Relaxed structures from a DFT study of Sc(cyclo[C(CH2)CHCHCHCH]) adsorbed on Sc/Si-terminated ScSi(010) (axes c < a < b)

They can include metastable forms and reference structures, such as a clean host or a free molecule. Learned potentials proposed many of the starting structures, and made any amorphous part.

A slab (C6H6Sc33Si32, net moment 1.2 μB), relaxed in rev-vdW-DF2 with the first 32 atoms held:
77
Lattice="10.8048 0 0 -0.896 10.7675 0 0 0 25" pbc="T T F"
Sc 0.619 0.673 6
Sc 6.022 0.673 6
Sc 3.096 3.365 6
Sc 8.499 3.365 6
Sc 0.171 6.057 6
Sc 5.574 6.057 6
Sc 2.648 8.749 6
Sc 8.051 8.749 6
Si 3.321 0.673 6.562
Si 8.723 0.673 6.562
Si 0.395 3.365 6.562
Si 5.798 3.365 6.562
Si 2.873 6.057 6.562
Si 8.275 6.057 6.562
Si -0.053 8.749 6.562
Si 5.35 8.749 6.562
Si 4.559 2.019 8.182
Si 9.961 2.019 8.182
Si 1.634 4.711 8.182
Si 7.036 4.711 8.182
Si 4.111 7.403 8.182
Si 9.514 7.403 8.182
Si 1.186 10.095 8.182
Si 6.588 10.095 8.182
Sc 1.858 2.019 8.744
Sc 7.26 2.019 8.744
Sc 4.335 4.711 8.744
Sc 9.738 4.711 8.744
Sc 1.41 7.403 8.744
Sc 6.812 7.403 8.744
Sc 3.887 10.095 8.744
Sc 9.289 10.095 8.744
Sc 4.555 2.025 10.931
Sc 9.959 2.018 10.944
Sc 1.63 4.71 10.931
Sc 7.028 4.705 10.941
Sc 4.113 7.406 10.942
Sc 9.518 7.401 10.938
Sc 1.189 10.1 10.942
Sc 6.589 10.096 10.939
Si 1.851 2.016 11.495
Si 7.259 2.025 11.501
Si 4.335 4.72 11.497
Si 9.728 4.708 11.502
Si 1.41 7.408 11.508
Si 6.814 7.392 11.487
Si 3.883 10.096 11.499
Si 9.302 10.097 11.493
Si 6.008 0.684 13.141
Si 0.179 6.042 13.115
Si 8.06 8.745 13.081
Si 0.616 0.671 13.166
Si 3.093 3.367 13.154
Si 8.497 3.367 13.168
Si 5.571 6.059 13.16
Si 2.653 8.751 13.156
Sc 8.696 0.646 13.613
Sc 3.317 0.681 13.578
Sc 0.397 3.36 13.581
Sc 5.79 3.368 13.577
Sc 2.875 6.051 13.577
Sc 5.375 8.772 13.611
Sc 8.28 6.09 13.658
Sc -0.066 8.737 13.729
H 0.548 7.636 15.615
H 9.206 5.608 15.673
Sc 8.179 8.677 15.688
C -0.226 8.263 16.119
C 8.784 6.451 16.253
H 6.674 5.791 16.664
H 0.266 9.055 16.705
C 7.5 6.467 16.881
C 9.607 7.476 16.884
C 7.497 7.483 17.859
C 8.79 8.071 17.896
H 6.656 7.74 18.5
H 9.089 8.918 18.515

A slab (C6H6Sc33Si32, net moment 1.6 μB), relaxed in rev-vdW-DF2 with the first 32 atoms held:
77
Lattice="10.8048 0 0 -0.896 10.7675 0 0 0 25" pbc="T T F"
Sc 0.619 0.673 6
Sc 6.022 0.673 6
Sc 3.096 3.365 6
Sc 8.499 3.365 6
Sc 0.171 6.057 6
Sc 5.574 6.057 6
Sc 2.648 8.749 6
Sc 8.051 8.749 6
Si 3.321 0.673 6.562
Si 8.723 0.673 6.562
Si 0.395 3.365 6.562
Si 5.798 3.365 6.562
Si 2.873 6.057 6.562
Si 8.275 6.057 6.562
Si -0.053 8.749 6.562
Si 5.35 8.749 6.562
Si 4.559 2.019 8.182
Si 9.961 2.019 8.182
Si 1.634 4.711 8.182
Si 7.036 4.711 8.182
Si 4.111 7.403 8.182
Si 9.514 7.403 8.182
Si 1.186 10.095 8.182
Si 6.588 10.095 8.182
Sc 1.858 2.019 8.744
Sc 7.26 2.019 8.744
Sc 4.335 4.711 8.744
Sc 9.738 4.711 8.744
Sc 1.41 7.403 8.744
Sc 6.812 7.403 8.744
Sc 3.887 10.095 8.744
Sc 9.289 10.095 8.744
Sc 4.551 2.021 10.934
Sc 9.957 2.013 10.936
Sc 1.636 4.71 10.943
Sc 7.033 4.707 10.932
Sc 4.125 7.405 10.941
Sc 9.517 7.401 10.94
Sc 1.186 10.106 10.936
Sc 6.588 10.085 10.936
Si 1.848 2.026 11.522
Si 7.257 2.018 11.479
Si 4.338 4.712 11.509
Si 9.735 4.704 11.488
Si 1.421 7.411 11.486
Si 6.822 7.391 11.519
Si 3.886 10.095 11.486
Si 9.29 10.094 11.504
Si 6.02 0.673 13.148
Si 8.474 3.355 13.104
Si 0.17 6.065 13.087
Si 0.617 0.678 13.161
Si 3.091 3.37 13.161
Si 5.591 6.055 13.169
Si 8.053 8.744 13.162
Si 2.653 8.762 13.151
Sc 3.328 0.669 13.579
Sc 8.713 0.672 13.573
Sc 5.795 3.358 13.575
Sc 2.865 6.072 13.623
Sc -0.048 8.737 13.597
Sc 5.343 8.757 13.581
Sc 0.368 3.394 13.734
Sc 8.329 6.043 13.678
H 9.969 2.808 15.567
H 7.982 4.929 15.675
Sc 0.2 5.953 15.697
C -0.197 3.551 16.105
C 8.797 5.338 16.298
H 0.588 3.028 16.674
H 8.125 7.433 16.762
C 9.833 4.508 16.894
C 8.812 6.609 16.949
C -0.364 5.309 17.914
C 9.843 6.597 17.912
H 0.491 5.001 18.517
H 10.107 7.426 18.565

A slab (C6H6Sc33Si32, net moment 1.6 μB), relaxed in rev-vdW-DF2 with the first 32 atoms held:
77
Lattice="10.8048 0 0 -0.896 10.7675 0 0 0 25" pbc="T T F"
Sc 0.619 0.673 6
Sc 6.022 0.673 6
Sc 3.096 3.365 6
Sc 8.499 3.365 6
Sc 0.171 6.057 6
Sc 5.574 6.057 6
Sc 2.648 8.749 6
Sc 8.051 8.749 6
Si 3.321 0.673 6.562
Si 8.723 0.673 6.562
Si 0.395 3.365 6.562
Si 5.798 3.365 6.562
Si 2.873 6.057 6.562
Si 8.275 6.057 6.562
Si -0.053 8.749 6.562
Si 5.35 8.749 6.562
Si 4.559 2.019 8.182
Si 9.961 2.019 8.182
Si 1.634 4.711 8.182
Si 7.036 4.711 8.182
Si 4.111 7.403 8.182
Si 9.514 7.403 8.182
Si 1.186 10.095 8.182
Si 6.588 10.095 8.182
Sc 1.858 2.019 8.744
Sc 7.26 2.019 8.744
Sc 4.335 4.711 8.744
Sc 9.738 4.711 8.744
Sc 1.41 7.403 8.744
Sc 6.812 7.403 8.744
Sc 3.887 10.095 8.744
Sc 9.289 10.095 8.744
Sc 4.561 2.017 10.94
Sc 9.974 2.021 10.941
Sc 1.633 4.7 10.936
Sc 7.035 4.722 10.936
Sc 4.106 7.396 10.935
Sc 9.504 7.404 10.934
Sc 1.182 10.091 10.932
Sc 6.59 10.094 10.943
Si 1.867 2.007 11.518
Si 7.27 2.027 11.486
Si 4.335 4.71 11.504
Si 9.735 4.71 11.486
Si 1.406 7.401 11.478
Si 6.802 7.41 11.522
Si 3.884 10.087 11.488
Si 9.291 10.095 11.509
Si 6.019 0.68 13.087
Si 0.169 6.057 13.148
Si 2.623 8.738 13.103
Si 0.635 0.67 13.169
Si 3.098 3.36 13.162
Si 8.502 3.377 13.151
Si 5.57 6.061 13.161
Si 8.045 8.753 13.161
Sc 8.714 0.688 13.623
Sc 0.388 3.373 13.581
Sc 5.802 3.352 13.598
Sc 2.862 6.055 13.572
Sc 8.281 6.053 13.579
Sc -0.056 8.742 13.574
Sc 3.373 0.659 13.677
Sc 5.321 8.777 13.734
H 4.121 8.186 15.565
Sc 6.038 0.57 15.698
H 2.124 10.297 15.658
C 4.753 8.934 16.103
C 2.932 10.712 16.288
H 3.141 2.035 16.747
H 5.538 8.416 16.676
C 3.832 1.216 16.938
C 3.969 9.888 16.889
C 4.858 1.21 17.906
C 4.567 10.692 17.912
H 5.42 10.389 18.52
H 5.113 2.041 18.561

A slab (C6H6Sc33Si32, net moment 1.6 μB), relaxed in rev-vdW-DF2 with the first 32 atoms held:
77
Lattice="10.8048 0 0 -0.896 10.7675 0 0 0 25" pbc="T T F"
Sc 0.619 0.673 6
Sc 6.022 0.673 6
Sc 3.096 3.365 6
Sc 8.499 3.365 6
Sc 0.171 6.057 6
Sc 5.574 6.057 6
Sc 2.648 8.749 6
Sc 8.051 8.749 6
Si 3.321 0.673 6.562
Si 8.723 0.673 6.562
Si 0.395 3.365 6.562
Si 5.798 3.365 6.562
Si 2.873 6.057 6.562
Si 8.275 6.057 6.562
Si -0.053 8.749 6.562
Si 5.35 8.749 6.562
Si 4.559 2.019 8.182
Si 9.961 2.019 8.182
Si 1.634 4.711 8.182
Si 7.036 4.711 8.182
Si 4.111 7.403 8.182
Si 9.514 7.403 8.182
Si 1.186 10.095 8.182
Si 6.588 10.095 8.182
Sc 1.858 2.019 8.744
Sc 7.26 2.019 8.744
Sc 4.335 4.711 8.744
Sc 9.738 4.711 8.744
Sc 1.41 7.403 8.744
Sc 6.812 7.403 8.744
Sc 3.887 10.095 8.744
Sc 9.289 10.095 8.744
Sc 4.559 2.03 10.936
Sc 9.962 2.008 10.936
Sc 1.63 4.704 10.935
Sc 7.028 4.712 10.934
Sc 4.114 7.402 10.942
Sc 9.511 7.399 10.932
Sc 1.189 10.092 10.941
Sc 6.602 10.096 10.941
Si 1.858 2.018 11.504
Si 7.259 2.018 11.486
Si 4.326 4.717 11.521
Si 9.734 4.709 11.479
Si 1.408 7.395 11.488
Si 6.815 7.403 11.509
Si 3.898 10.102 11.486
Si 9.3 10.083 11.519
Si 8.497 3.365 13.148
Si 0.147 6.046 13.104
Si 2.648 8.756 13.087
Si 0.622 0.668 13.163
Si 6.026 0.685 13.151
Si 3.095 3.368 13.161
Si 5.569 6.061 13.16
Si 8.069 8.746 13.169
Sc 3.326 0.66 13.598
Sc 8.717 0.681 13.581
Sc 0.386 3.363 13.572
Sc 5.806 3.36 13.579
Sc 8.273 6.05 13.575
Sc 5.343 8.763 13.623
Sc 2.846 6.084 13.732
Sc 0.001 8.734 13.678
H 1.649 5.493 15.565
H -0.341 7.61 15.675
Sc 2.677 8.642 15.698
C 2.287 6.237 16.101
C 0.471 8.02 16.301
H 3.074 5.716 16.669
H -0.206 10.111 16.77
C 1.51 7.191 16.893
C 0.483 9.289 16.955
C 2.117 7.99 17.915
C 1.516 9.277 17.917
H 2.973 7.683 18.516
H 1.777 10.105 18.572
